Relaxed structures: bilayer Zn2In2S5

The layers stand free in vacuum.

One layer alone (2 In, 5 S and 2 Zn atoms), relaxed in r2SCAN+rVV10:
9
Lattice="3.854 0 0 -1.927 3.3377 0 0 0 43.2" pbc="T T F"
S 0 2.225 22.97
Zn 1.927 1.113 23.474
S 1.927 1.113 26.058
In 0 0 27.321
S 0 2.225 28.864
Zn 0 2.225 31.058
S 1.927 1.113 31.976
In 1.927 1.113 34.433
S 0 2.225 35.555
